Relaxed structures from a DFT study of Cu substituting for Al at the coincidence interface of RuAl(110) with Ti-terminated TiN(111)

They can include metastable forms and reference structures, such as a clean host or a free molecule. Learned potentials proposed many of the starting structures, and made any amorphous part.

A periodic cell (Al77CuN63Ru78Ti84), relaxed in r2SCAN with the first 68 atoms held:
303
Lattice="-2.9827 8.4365 0 -17.8964 -4.2182 0 0.049 0.2962 22.4024" pbc="T T T"
N -12.57 -0.913 18.349
N -15.535 -0.338 18.343
N -14.607 4.693 18.337
N -14.542 -3.151 18.364
N -17.485 -2.55 18.403
N -9.612 -1.518 18.416
N -18.515 0.248 18.357
N -7.617 0.705 18.439
N -10.617 1.309 18.4
N -13.598 1.882 18.378
N -16.556 2.457 18.387
N -19.497 3.048 18.406
N -8.658 3.514 18.415
N -11.647 4.104 18.364
N -3.623 5.074 18.389
N -6.622 5.694 18.447
N -4.571 7.875 18.431
N -4.587 0.071 18.464
N -2.596 2.283 18.455
N -5.631 2.909 18.454
N -9.627 6.313 18.472
Ti -12.896 -2.577 19.523
Ti -15.791 -1.997 19.533
Ti -11.995 2.434 19.497
Ti -0.883 2.808 19.515
Ti -14.958 3.036 19.514
Ti -12.997 5.222 19.54
Ti -4.922 6.165 19.546
Ti -7.98 -0.923 19.558
Ti -10.929 -0.317 19.562
Ti -13.887 0.222 19.587
Ti -2.849 0.608 19.623
Ti -16.855 0.752 19.596
Ti -5.904 1.201 19.615
Ti -8.972 1.828 19.593
Ti -3.946 3.429 19.582
Ti -17.883 3.623 19.553
Ti -7.011 4.033 19.61
Ti -10.038 4.619 19.611
Ti -1.94 5.539 19.564
Ti -7.95 6.827 19.589
Ti -2.895 8.449 19.572
Ru -15.34 4.634 21.64
Ru -18.453 4.808 21.649
Ru -12.335 0.42 21.672
Ru -9.36 0.365 21.673
Ru -15.378 0.53 21.69
Ru -18.414 0.641 21.697
Ru -0.652 0.641 21.748
Ru -12.19 4.625 21.726
Ru -3.452 4.836 21.716
Ru -6.486 0.363 21.788
Ru -9.165 4.659 21.817
Ru -6.302 4.822 21.774
Al -10.859 -1.746 21.929
Al -13.932 -1.593 21.899
Al -17.003 -1.483 21.92
Ru -3.638 0.549 21.852
Al -13.752 2.548 21.922
Al -10.732 2.527 21.921
Al -16.845 2.63 21.941
Al -7.798 2.546 21.99
Al -4.996 2.647 22.024
Al -2.088 2.718 21.974
Al -19.919 2.755 21.967
Al -10.791 6.669 22.092
Al -4.99 6.977 22.1
Al -7.888 6.814 22.215
Al -16.953 -3.951 1.535
Ru -15.445 -1.88 1.534
Ru -12.422 -1.936 1.528
Al -16.934 0.246 1.506
Al -13.907 0.187 1.493
Al -10.906 0.156 1.511
Ru -15.397 2.308 1.541
Al -16.915 4.435 1.491
Al -13.888 4.38 1.506
Al -2.032 4.484 1.543
Ru -9.429 -1.962 1.604
Ru -18.443 -1.841 1.587
Al -7.956 0.175 1.604
Al -2.046 0.269 1.625
Ru -12.383 2.272 1.555
Ru -9.413 2.279 1.601
Ru -6.463 2.312 1.647
Ru -18.425 2.362 1.561
Ru -3.511 2.356 1.634
Al -10.884 4.366 1.601
Al -4.969 4.453 1.626
Ru -3.509 6.6 1.639
Al -5.017 0.219 1.679
Al -7.903 4.406 1.666
Ru -9.441 6.494 1.736
Ru -6.461 6.567 1.741
Al -13.92 -1.903 3.646
Ru -18.418 0.225 3.645
Ru -15.421 0.208 3.607
Ru -12.417 0.198 3.617
Ru -18.401 4.439 3.634
Ru -15.409 4.42 3.624
Al -16.919 -1.891 3.679
Al -10.934 -1.912 3.688
Ru -9.44 0.195 3.681
Ru -0.509 0.231 3.695
Al -19.892 2.337 3.723
Al -16.914 2.323 3.66
Al -13.916 2.307 3.657
Al -10.923 2.306 3.708
Al -2.009 2.332 3.742
Ru -12.43 4.407 3.668
Ru -9.44 4.414 3.739
Ru -3.487 4.447 3.71
Ru -6.475 0.202 3.753
Ru -3.494 0.225 3.756
Al -7.952 2.313 3.766
Al -4.981 2.327 3.781
Ru -6.459 4.433 3.759
Al -10.953 6.525 3.784
Al -7.958 6.538 3.841
Al -4.966 6.551 3.812
Al -16.919 0.196 5.703
Al -13.925 0.209 5.675
Al -10.926 0.223 5.737
Al -16.9 4.421 5.737
Ru -18.391 -1.92 5.821
Ru -15.406 -1.914 5.76
Ru -12.421 -1.894 5.771
Ru -9.455 -1.886 5.846
Al -7.964 0.226 5.837
Al -1.982 0.202 5.837
Ru -18.395 2.301 5.804
Ru -15.426 2.315 5.762
Ru -12.445 2.334 5.777
Al -19.873 4.416 5.774
Al -13.921 4.434 5.763
Al -10.959 4.44 5.809
Al -1.99 4.412 5.792
Al -4.982 0.214 5.873
Ru -9.455 2.344 5.852
Ru -6.471 2.331 5.899
Ru -3.482 2.309 5.882
Al -7.982 4.441 5.874
Al -4.968 4.427 5.854
Ru -9.467 6.547 5.907
Ru -6.466 6.538 5.912
Ru -3.464 6.524 5.869
Al -13.884 -1.916 7.837
Ru -15.421 0.179 7.772
Ru -12.443 0.241 7.777
Al -13.973 2.34 7.847
Al -16.853 -1.959 7.891
Al -10.931 -1.875 7.915
Ru -18.373 0.147 7.875
Ru -0.456 0.153 7.928
Ru -9.471 0.271 7.918
Al -16.912 2.294 7.892
Al -11.005 2.363 7.908
Ru -18.368 4.39 7.883
Ru -15.409 4.432 7.872
Ru -12.433 4.461 7.936
Ru -3.456 0.19 7.982
Ru -6.477 0.251 7.995
Al -19.851 2.264 7.971
Al -4.966 2.316 8.027
Al -1.948 2.263 7.981
Al -7.997 2.374 8.004
Ru -6.491 4.444 7.971
Ru -3.459 4.388 7.953
Ru -9.547 4.472 8.006
Al -4.948 6.504 8.007
Al -10.977 6.593 8.022
Al -7.987 6.555 8.025
Al -13.942 0.224 9.697
Al -16.84 0.065 9.818
Al -11.047 0.381 9.828
Al -19.744 4.325 9.943
Al -1.914 4.292 9.948
Al -16.827 4.395 9.893
Al -14.009 4.506 9.925
Al -1.848 0.095 9.997
Al -4.919 0.207 10.021
Al -7.995 0.374 9.992
Al -4.992 4.422 9.972
Al -8.08 4.506 9.996
Ru -15.211 -1.946 10.064
Ru -12.361 -1.761 10.12
Ru -15.522 2.218 10.14
Ru -12.659 2.393 10.087
Ru -18.2 -2.032 10.167
Ru -9.487 -1.727 10.248
Ru -18.376 2.208 10.198
Ru -9.648 2.433 10.171
Cu -11.131 4.52 10.174
Ru -3.42 6.404 10.218
Ru -6.458 6.52 10.222
Ru -3.384 2.243 10.266
Ru -6.493 2.42 10.273
Ru -9.516 6.63 10.257
Ti -12.952 -2.58 12.299
Ti -16.005 -1.989 12.293
Ti -10.868 -0.463 12.348
Ti -13.884 0.234 12.32
Ti -11.803 2.426 12.296
Ti -1.044 2.826 12.342
Ti -14.824 3.025 12.299
Ti -17.893 3.63 12.332
Ti -12.857 5.233 12.32
Ti -2.001 5.737 12.349
Ti -4.983 6.306 12.319
Ti -7.955 6.835 12.322
Ti -7.924 -1.058 12.352
Ti -3.063 0.616 12.382
Ti -16.916 0.894 12.367
Ti -5.958 1.2 12.39
Ti -8.841 1.838 12.353
Ti -3.954 3.433 12.361
Ti -6.882 4.024 12.403
Ti -9.852 4.629 12.383
Ti -3.059 8.468 12.4
N -14.268 -1.448 13.449
N -12.209 0.74 13.442
N -16.259 -3.662 13.46
N -11.238 -2.085 13.471
N -17.266 -0.817 13.483
N -9.244 0.14 13.495
N -1.37 1.171 13.512
N -15.214 1.363 13.465
N -4.312 1.771 13.55
N -18.214 1.983 13.525
N -10.193 2.957 13.536
N -13.176 3.543 13.491
N -2.339 4.009 13.508
N -16.205 4.149 13.457
N -5.283 4.599 13.525
N -8.243 5.176 13.532
N -11.221 5.746 13.509
N -6.284 -0.467 13.564
N -7.232 2.364 13.572
N -3.323 6.809 13.558
N -6.304 7.393 13.571
Ti -14.587 -3.134 14.642
Ti -17.564 -2.519 14.687
Ti -9.574 -1.542 14.703
Ti -12.57 -0.929 14.669
Ti -15.571 -0.32 14.667
Ti -18.568 0.303 14.701
Ti -7.616 0.681 14.739
Ti -10.569 1.278 14.686
Ti -13.541 1.866 14.654
Ti -2.644 2.298 14.721
Ti -16.532 2.494 14.675
Ti -19.525 3.116 14.707
Ti -11.563 4.093 14.718
Ti -14.564 4.7 14.67
Ti -3.641 5.134 14.716
Ti -6.615 5.713 14.726
Ti -9.58 6.295 14.728
Ti -4.632 7.933 14.748
Ti -4.643 0.085 14.769
Ti -5.607 2.895 14.758
Ti -8.575 3.5 14.756
N -12.905 -2.604 15.906
N -15.883 -2.003 15.921
N -10.92 -0.39 15.933
N -13.901 0.207 15.907
N -16.88 0.808 15.926
N -11.911 2.415 15.931
N -14.893 3.014 15.914
N -17.873 3.626 15.931
N -12.908 5.236 15.934
N -7.933 -0.989 15.979
N -2.972 0.624 15.993
N -5.95 1.226 16.006
N -8.929 1.822 15.975
N -0.977 2.824 15.955
N -3.965 3.431 15.982
N -6.947 4.043 15.996
N -9.925 4.642 15.977
N -1.97 5.638 15.957
N -4.959 6.249 15.987
N -7.936 6.849 16.004
N -2.964 8.452 15.96
Ti -14.214 -1.465 17.144
Ti -13.265 3.557 17.147
Ti -11.241 -2.057 17.171
Ti -17.206 -0.875 17.167
Ti -6.283 -0.45 17.239
Ti -9.281 0.164 17.211
Ti -12.26 0.759 17.181
Ti -1.291 1.14 17.228
Ti -15.221 1.345 17.189
Ti -18.197 1.922 17.198
Ti -7.272 2.356 17.239
Ti -10.272 2.963 17.187
Ti -2.313 3.941 17.207
Ti -16.23 4.163 17.154
Ti -5.305 4.565 17.237
Ti -19.193 4.759 17.193
Ti -11.268 5.78 17.222
Ti -3.27 6.755 17.212
Ti -6.265 7.378 17.247
Ti -4.268 1.754 17.271
Ti -8.297 5.193 17.256

A periodic cell (Al77CuN63Ru78Ti84), relaxed in r2SCAN with the first 68 atoms held:
303
Lattice="-2.9827 8.4365 0 -17.8964 -4.2182 0 0.049 0.2962 22.4024" pbc="T T T"
N -12.57 -0.913 18.349
N -15.535 -0.338 18.343
N -14.607 4.693 18.337
N -14.542 -3.151 18.364
N -17.485 -2.55 18.403
N -9.612 -1.518 18.416
N -18.515 0.248 18.357
N -7.617 0.705 18.439
N -10.617 1.309 18.4
N -13.598 1.882 18.378
N -16.556 2.457 18.387
N -19.497 3.048 18.406
N -8.658 3.514 18.415
N -11.647 4.104 18.364
N -3.623 5.074 18.389
N -6.622 5.694 18.447
N -4.571 7.875 18.431
N -4.587 0.071 18.464
N -2.596 2.283 18.455
N -5.631 2.909 18.454
N -9.627 6.313 18.472
Ti -12.896 -2.577 19.523
Ti -15.791 -1.997 19.533
Ti -11.995 2.434 19.497
Ti -0.883 2.808 19.515
Ti -14.958 3.036 19.514
Ti -12.997 5.222 19.54
Ti -4.922 6.165 19.546
Ti -7.98 -0.923 19.558
Ti -10.929 -0.317 19.562
Ti -13.887 0.222 19.587
Ti -2.849 0.608 19.623
Ti -16.855 0.752 19.596
Ti -5.904 1.201 19.615
Ti -8.972 1.828 19.593
Ti -3.946 3.429 19.582
Ti -17.883 3.623 19.553
Ti -7.011 4.033 19.61
Ti -10.038 4.619 19.611
Ti -1.94 5.539 19.564
Ti -7.95 6.827 19.589
Ti -2.895 8.449 19.572
Ru -15.34 4.634 21.64
Ru -18.453 4.808 21.649
Ru -12.335 0.42 21.672
Ru -9.36 0.365 21.673
Ru -15.378 0.53 21.69
Ru -18.414 0.641 21.697
Ru -0.652 0.641 21.748
Ru -12.19 4.625 21.726
Ru -3.452 4.836 21.716
Ru -6.486 0.363 21.788
Ru -9.165 4.659 21.817
Ru -6.302 4.822 21.774
Al -10.859 -1.746 21.929
Al -13.932 -1.593 21.899
Al -17.003 -1.483 21.92
Ru -3.638 0.549 21.852
Al -13.752 2.548 21.922
Al -10.732 2.527 21.921
Al -16.845 2.63 21.941
Al -7.798 2.546 21.99
Al -4.996 2.647 22.024
Al -2.088 2.718 21.974
Al -19.919 2.755 21.967
Al -10.791 6.669 22.092
Al -4.99 6.977 22.1
Al -7.888 6.814 22.215
Al -16.954 -3.952 1.537
Ru -15.446 -1.88 1.535
Ru -12.424 -1.936 1.528
Al -16.935 0.246 1.507
Al -13.907 0.188 1.493
Al -10.909 0.156 1.513
Ru -15.398 2.309 1.541
Al -16.917 4.435 1.492
Al -13.889 4.38 1.505
Al -2.031 4.484 1.544
Ru -9.429 -1.962 1.603
Ru -18.442 -1.841 1.588
Al -7.957 0.174 1.603
Al -2.042 0.268 1.627
Ru -12.384 2.272 1.554
Ru -9.414 2.278 1.6
Ru -6.461 2.312 1.646
Ru -18.425 2.362 1.561
Ru -3.509 2.355 1.635
Al -10.884 4.366 1.599
Al -4.963 4.453 1.627
Ru -3.507 6.6 1.639
Al -5.014 0.219 1.679
Al -7.9 4.405 1.664
Ru -9.44 6.494 1.735
Ru -6.459 6.566 1.741
Ru -18.42 0.223 3.647
Ru -15.42 0.206 3.606
Ru -12.422 0.192 3.62
Ru -18.404 4.438 3.64
Ru -15.412 4.414 3.623
Al -16.918 -1.892 3.684
Al -13.924 -1.907 3.65
Al -10.938 -1.915 3.686
Ru -9.442 0.193 3.676
Ru -6.474 0.204 3.748
Ru -0.508 0.233 3.701
Al -19.893 2.337 3.724
Al -16.916 2.322 3.659
Al -13.914 2.305 3.656
Al -10.925 2.304 3.706
Al -2.006 2.33 3.747
Ru -12.428 4.405 3.665
Ru -9.439 4.412 3.734
Ru -3.479 4.444 3.718
Ru -3.49 0.222 3.757
Al -7.951 2.313 3.762
Al -4.975 2.326 3.782
Ru -6.452 4.432 3.755
Al -10.953 6.523 3.78
Al -7.955 6.537 3.838
Al -4.96 6.549 3.811
Al -16.92 0.198 5.697
Al -13.94 0.209 5.691
Al -10.933 0.223 5.737
Al -16.906 4.421 5.735
Al -13.931 4.433 5.749
Ru -18.388 -1.917 5.832
Ru -15.411 -1.909 5.772
Ru -12.428 -1.892 5.772
Ru -9.459 -1.884 5.838
Al -7.964 0.224 5.83
Al -1.976 0.201 5.84
Ru -18.397 2.299 5.802
Ru -15.426 2.312 5.756
Ru -12.445 2.331 5.779
Ru -9.455 2.341 5.846
Al -19.872 4.414 5.779
Al -10.959 4.44 5.806
Al -1.972 4.408 5.816
Al -4.975 0.214 5.871
Ru -6.468 2.328 5.894
Ru -3.475 2.308 5.887
Al -7.965 4.439 5.856
Al -4.962 4.423 5.858
Ru -6.458 6.537 5.908
Ru -3.461 6.519 5.874
Ru -9.464 6.551 5.899
Al -13.893 -1.902 7.841
Ru -15.472 0.179 7.792
Ru -12.455 0.253 7.784
Al -13.988 2.336 7.845
Al -16.857 -1.968 7.917
Al -10.942 -1.86 7.912
Ru -0.452 0.138 7.937
Ru -18.316 0.152 7.913
Ru -9.474 0.273 7.91
Al -16.91 2.315 7.88
Al -11.001 2.379 7.911
Ru -18.368 4.392 7.887
Ru -15.416 4.445 7.864
Ru -12.47 4.467 7.911
Ru -6.477 0.244 7.987
Ru -3.449 0.19 7.983
Al -19.839 2.249 7.967
Al -4.965 2.31 8.025
Al -1.929 2.266 7.985
Al -7.995 2.366 8.006
Ru -6.481 4.436 7.973
Ru -3.443 4.379 7.96
Ru -9.499 4.474 7.956
Al -4.947 6.493 8.008
Al -10.976 6.59 8.003
Al -7.972 6.559 8.021
Al -13.979 0.223 9.7
Al -11.046 0.373 9.819
Al -19.736 4.29 9.947
Al -16.825 4.396 9.892
Al -14.031 4.497 9.922
Cu -16.824 0.038 10
Al -1.849 0.068 10.001
Al -4.919 0.198 10.018
Al -7.993 0.354 9.984
Al -1.885 4.27 9.959
Al -4.989 4.408 9.974
Al -11.106 4.513 9.993
Al -8.085 4.492 9.991
Ru -15.219 -1.959 10.07
Ru -12.366 -1.755 10.125
Ru -15.534 2.227 10.126
Ru -12.671 2.375 10.092
Ru -18.192 -2.077 10.185
Ru -9.491 -1.755 10.241
Ru -18.346 2.174 10.199
Ru -9.648 2.415 10.185
Ru -3.409 6.38 10.219
Ru -6.456 6.507 10.225
Ru -9.5 6.622 10.243
Ru -3.383 2.233 10.264
Ru -6.497 2.409 10.273
Ti -12.957 -2.583 12.298
Ti -16.012 -1.987 12.281
Ti -13.885 0.225 12.323
Ti -16.921 0.898 12.322
Ti -11.8 2.437 12.301
Ti -1.041 2.824 12.344
Ti -14.83 3.02 12.286
Ti -17.902 3.629 12.327
Ti -12.867 5.227 12.321
Ti -2.004 5.736 12.347
Ti -4.981 6.303 12.32
Ti -7.949 6.832 12.329
Ti -7.924 -1.066 12.351
Ti -10.875 -0.458 12.355
Ti -3.062 0.616 12.378
Ti -5.955 1.195 12.392
Ti -8.839 1.832 12.374
Ti -3.953 3.431 12.361
Ti -6.878 4.019 12.401
Ti -9.843 4.621 12.416
Ti -3.063 8.473 12.395
N -14.27 -1.449 13.449
N -12.211 0.742 13.439
N -16.264 -3.659 13.457
N -11.24 -2.086 13.473
N -17.265 -0.814 13.473
N -9.242 0.136 13.497
N -1.371 1.171 13.513
N -15.22 1.361 13.457
N -18.217 1.984 13.52
N -10.19 2.951 13.548
N -13.183 3.54 13.493
N -2.34 4.01 13.506
N -16.212 4.146 13.454
N -5.281 4.598 13.527
N -8.239 5.172 13.536
N -11.22 5.746 13.513
N -6.284 -0.47 13.565
N -4.311 1.769 13.55
N -7.23 2.362 13.577
N -3.324 6.81 13.556
N -6.302 7.393 13.572
Ti -14.591 -3.132 14.64
Ti -17.564 -2.519 14.689
Ti -9.575 -1.546 14.699
Ti -12.574 -0.931 14.673
Ti -15.578 -0.319 14.659
Ti -18.566 0.305 14.694
Ti -7.613 0.676 14.742
Ti -10.57 1.275 14.689
Ti -13.541 1.864 14.652
Ti -2.644 2.299 14.722
Ti -16.534 2.492 14.666
Ti -19.53 3.118 14.707
Ti -11.566 4.093 14.722
Ti -14.569 4.698 14.668
Ti -3.639 5.134 14.715
Ti -6.616 5.709 14.726
Ti -9.577 6.296 14.731
Ti -4.633 7.932 14.747
Ti -4.641 0.085 14.77
Ti -5.606 2.893 14.759
Ti -8.572 3.498 14.765
N -12.907 -2.606 15.905
N -15.884 -2.001 15.92
N -10.922 -0.391 15.933
N -13.904 0.207 15.905
N -16.881 0.808 15.922
N -11.914 2.413 15.931
N -14.897 3.013 15.911
N -17.874 3.625 15.928
N -12.911 5.234 15.934
N -7.934 -0.99 15.979
N -2.971 0.624 15.993
N -5.949 1.225 16.007
N -8.928 1.82 15.977
N -0.976 2.825 15.953
N -3.963 3.432 15.982
N -6.943 4.042 15.999
N -9.926 4.641 15.98
N -1.97 5.638 15.955
N -4.957 6.249 15.987
N -7.935 6.849 16.005
N -2.964 8.453 15.959
Ti -14.214 -1.465 17.143
Ti -13.267 3.557 17.147
Ti -11.241 -2.057 17.17
Ti -17.206 -0.875 17.166
Ti -6.282 -0.45 17.24
Ti -9.281 0.164 17.213
Ti -12.261 0.759 17.182
Ti -1.29 1.14 17.227
Ti -15.222 1.345 17.186
Ti -18.197 1.922 17.195
Ti -7.27 2.356 17.24
Ti -10.273 2.962 17.189
Ti -2.312 3.942 17.207
Ti -16.231 4.163 17.154
Ti -5.304 4.565 17.237
Ti -19.194 4.759 17.192
Ti -11.269 5.78 17.223
Ti -3.27 6.755 17.212
Ti -6.265 7.378 17.247
Ti -4.267 1.754 17.271
Ti -8.296 5.193 17.258

A periodic cell (Al77CuN63Ru78Ti84), relaxed in r2SCAN with the first 68 atoms held:
303
Lattice="-2.9827 8.4365 0 -17.8964 -4.2182 0 0.049 0.2962 22.4024" pbc="T T T"
N -12.57 -0.913 18.349
N -15.535 -0.338 18.343
N -14.607 4.693 18.337
N -14.542 -3.151 18.364
N -17.485 -2.55 18.403
N -9.612 -1.518 18.416
N -18.515 0.248 18.357
N -7.617 0.705 18.439
N -10.617 1.309 18.4
N -13.598 1.882 18.378
N -16.556 2.457 18.387
N -19.497 3.048 18.406
N -8.658 3.514 18.415
N -11.647 4.104 18.364
N -3.623 5.074 18.389
N -6.622 5.694 18.447
N -4.571 7.875 18.431
N -4.587 0.071 18.464
N -2.596 2.283 18.455
N -5.631 2.909 18.454
N -9.627 6.313 18.472
Ti -12.896 -2.577 19.523
Ti -15.791 -1.997 19.533
Ti -11.995 2.434 19.497
Ti -0.883 2.808 19.515
Ti -14.958 3.036 19.514
Ti -12.997 5.222 19.54
Ti -4.922 6.165 19.546
Ti -7.98 -0.923 19.558
Ti -10.929 -0.317 19.562
Ti -13.887 0.222 19.587
Ti -2.849 0.608 19.623
Ti -16.855 0.752 19.596
Ti -5.904 1.201 19.615
Ti -8.972 1.828 19.593
Ti -3.946 3.429 19.582
Ti -17.883 3.623 19.553
Ti -7.011 4.033 19.61
Ti -10.038 4.619 19.611
Ti -1.94 5.539 19.564
Ti -7.95 6.827 19.589
Ti -2.895 8.449 19.572
Ru -15.34 4.634 21.64
Ru -18.453 4.808 21.649
Ru -12.335 0.42 21.672
Ru -9.36 0.365 21.673
Ru -15.378 0.53 21.69
Ru -18.414 0.641 21.697
Ru -0.652 0.641 21.748
Ru -12.19 4.625 21.726
Ru -3.452 4.836 21.716
Ru -6.486 0.363 21.788
Ru -9.165 4.659 21.817
Ru -6.302 4.822 21.774
Al -10.859 -1.746 21.929
Al -13.932 -1.593 21.899
Al -17.003 -1.483 21.92
Ru -3.638 0.549 21.852
Al -13.752 2.548 21.922
Al -10.732 2.527 21.921
Al -16.845 2.63 21.941
Al -7.798 2.546 21.99
Al -4.996 2.647 22.024
Al -2.088 2.718 21.974
Al -19.919 2.755 21.967
Al -10.791 6.669 22.092
Al -4.99 6.977 22.1
Al -7.888 6.814 22.215
Al -16.954 -3.951 1.535
Ru -15.447 -1.879 1.534
Ru -12.424 -1.934 1.527
Al -16.937 0.246 1.506
Al -13.909 0.188 1.492
Al -10.906 0.157 1.509
Ru -15.399 2.309 1.542
Al -16.917 4.435 1.491
Al -13.889 4.381 1.507
Al -2.03 4.485 1.547
Ru -9.43 -1.962 1.603
Ru -18.445 -1.841 1.587
Al -7.96 0.175 1.606
Al -2.046 0.269 1.625
Ru -12.385 2.273 1.556
Ru -9.415 2.279 1.6
Ru -6.464 2.312 1.647
Ru -18.425 2.363 1.561
Ru -3.511 2.356 1.634
Al -10.886 4.366 1.601
Al -4.967 4.454 1.624
Ru -3.508 6.6 1.639
Al -5.018 0.219 1.679
Al -7.903 4.406 1.665
Ru -9.442 6.494 1.736
Ru -6.461 6.567 1.741
Al -13.923 -1.904 3.645
Ru -15.426 0.209 3.603
Ru -12.417 0.195 3.612
Ru -18.405 4.443 3.637
Ru -15.414 4.418 3.624
Al -16.922 -1.89 3.68
Al -10.937 -1.916 3.685
Ru -18.417 0.226 3.651
Ru -9.447 0.195 3.681
Ru -0.511 0.231 3.695
Al -19.893 2.337 3.724
Al -16.918 2.325 3.662
Al -13.918 2.307 3.659
Al -10.925 2.306 3.708
Al -2.008 2.333 3.743
Ru -12.43 4.402 3.67
Ru -9.442 4.415 3.736
Ru -3.486 4.446 3.713
Ru -6.479 0.205 3.75
Ru -3.495 0.225 3.756
Al -7.956 2.314 3.765
Al -4.981 2.327 3.781
Ru -6.456 4.433 3.755
Al -10.958 6.525 3.781
Al -7.958 6.539 3.839
Al -4.965 6.551 3.811
Al -16.913 0.196 5.719
Al -13.93 0.209 5.661
Al -10.942 0.224 5.75
Al -16.905 4.421 5.733
Ru -18.392 -1.919 5.824
Ru -15.411 -1.907 5.762
Ru -12.428 -1.89 5.768
Ru -9.464 -1.882 5.842
Al -7.973 0.227 5.837
Al -1.982 0.202 5.838
Ru -18.397 2.301 5.807
Ru -15.429 2.311 5.764
Ru -12.447 2.326 5.782
Al -19.876 4.418 5.773
Al -13.934 4.434 5.751
Al -10.964 4.44 5.807
Al -1.987 4.411 5.799
Al -4.982 0.216 5.872
Ru -9.46 2.342 5.852
Ru -6.475 2.33 5.895
Ru -3.482 2.31 5.882
Al -7.972 4.441 5.858
Al -4.969 4.426 5.856
Ru -6.464 6.54 5.909
Ru -3.465 6.523 5.871
Ru -9.47 6.554 5.9
Al -13.891 -1.92 7.841
Ru -15.38 0.185 7.783
Ru -12.497 0.248 7.791
Al -16.845 -1.952 7.892
Al -10.955 -1.854 7.91
Ru -18.359 0.146 7.887
Ru -0.456 0.153 7.929
Ru -9.492 0.275 7.922
Al -16.91 2.287 7.891
Al -13.983 2.352 7.859
Al -11.017 2.375 7.915
Ru -18.376 4.384 7.879
Ru -15.423 4.436 7.867
Ru -12.471 4.477 7.913
Ru -6.484 0.249 7.99
Ru -3.458 0.192 7.982
Al -19.853 2.257 7.973
Al -4.97 2.314 8.025
Al -1.946 2.265 7.981
Al -8.002 2.368 8.009
Ru -6.489 4.441 7.973
Ru -3.457 4.385 7.957
Ru -9.508 4.475 7.959
Al -4.949 6.504 8.008
Al -10.981 6.598 8.005
Al -7.981 6.561 8.023
Al -16.797 0.058 9.827
Cu -13.952 0.231 9.84
Al -11.095 0.387 9.83
Al -19.745 4.317 9.944
Al -16.844 4.385 9.885
Al -14.033 4.516 9.917
Al -1.848 0.093 9.997
Al -4.923 0.203 10.019
Al -8 0.359 9.988
Al -1.912 4.287 9.951
Al -4.994 4.417 9.974
Al -11.109 4.525 9.997
Al -8.091 4.496 9.994
Ru -15.198 -1.958 10.064
Ru -12.38 -1.763 10.136
Ru -12.697 2.404 10.105
Ru -18.196 -2.03 10.164
Ru -9.502 -1.742 10.241
Ru -18.375 2.195 10.195
Ru -15.525 2.237 10.153
Ru -9.657 2.414 10.183
Ru -3.42 6.403 10.219
Ru -6.461 6.516 10.226
Ru -9.507 6.628 10.244
Ru -3.385 2.24 10.267
Ru -6.502 2.414 10.275
Ti -12.942 -2.582 12.287
Ti -16 -1.991 12.28
Ti -13.885 0.223 12.281
Ti -11.803 2.441 12.29
Ti -1.043 2.824 12.342
Ti -14.836 3.023 12.293
Ti -17.891 3.63 12.333
Ti -12.868 5.228 12.318
Ti -1.999 5.736 12.349
Ti -4.982 6.303 12.321
Ti -7.949 6.833 12.329
Ti -7.922 -1.064 12.354
Ti -10.865 -0.453 12.358
Ti -3.063 0.615 12.382
Ti -16.915 0.894 12.37
Ti -5.956 1.197 12.393
Ti -8.838 1.837 12.373
Ti -3.952 3.431 12.363
Ti -6.878 4.02 12.401
Ti -9.841 4.62 12.419
Ti -3.059 8.467 12.402
N -14.262 -1.446 13.443
N -12.218 0.739 13.429
N -11.237 -2.084 13.473
N -17.266 -0.819 13.479
N -9.239 0.139 13.497
N -1.369 1.17 13.512
N -15.208 1.358 13.46
N -18.215 1.983 13.524
N -10.19 2.952 13.547
N -13.18 3.541 13.492
N -2.338 4.009 13.507
N -16.211 4.149 13.46
N -5.28 4.598 13.528
N -19.242 4.773 13.458
N -8.238 5.174 13.537
N -11.22 5.746 13.512
N -6.283 -0.469 13.565
N -4.311 1.77 13.551
N -7.229 2.363 13.577
N -3.322 6.808 13.558
N -6.302 7.393 13.573
Ti -14.589 -3.134 14.638
Ti -13.54 1.861 14.645
Ti -17.561 -2.519 14.685
Ti -9.574 -1.545 14.698
Ti -12.571 -0.932 14.669
Ti -15.571 -0.32 14.66
Ti -18.568 0.302 14.701
Ti -7.616 0.677 14.742
Ti -10.567 1.278 14.688
Ti -2.642 2.297 14.721
Ti -16.534 2.491 14.677
Ti -19.524 3.115 14.707
Ti -11.565 4.093 14.723
Ti -14.568 4.7 14.669
Ti -3.639 5.134 14.717
Ti -6.615 5.71 14.726
Ti -9.576 6.297 14.733
Ti -4.632 7.932 14.749
Ti -4.642 0.085 14.771
Ti -5.606 2.894 14.76
Ti -8.57 3.499 14.766
N -12.905 -2.605 15.904
N -15.882 -2.003 15.918
N -10.922 -0.39 15.931
N -13.902 0.207 15.905
N -16.878 0.807 15.924
N -11.913 2.413 15.93
N -14.893 3.013 15.911
N -17.873 3.626 15.93
N -12.91 5.235 15.934
N -7.933 -0.99 15.98
N -2.971 0.624 15.993
N -5.948 1.225 16.008
N -8.928 1.821 15.978
N -0.976 2.823 15.954
N -3.963 3.431 15.983
N -6.943 4.042 16
N -9.926 4.641 15.98
N -1.97 5.638 15.957
N -4.956 6.249 15.988
N -7.935 6.849 16.006
N -2.963 8.453 15.959
Ti -14.213 -1.465 17.141
Ti -13.266 3.557 17.147
Ti -11.24 -2.057 17.17
Ti -17.204 -0.875 17.166
Ti -6.282 -0.45 17.241
Ti -9.282 0.164 17.213
Ti -12.261 0.759 17.18
Ti -1.29 1.141 17.228
Ti -15.221 1.345 17.187
Ti -18.196 1.922 17.198
Ti -7.27 2.356 17.241
Ti -10.273 2.962 17.188
Ti -2.312 3.941 17.207
Ti -16.23 4.163 17.153
Ti -5.304 4.565 17.237
Ti -19.193 4.759 17.193
Ti -11.268 5.78 17.223
Ti -3.269 6.755 17.213
Ti -6.265 7.378 17.247
Ti -4.267 1.754 17.272
Ti -8.296 5.193 17.258
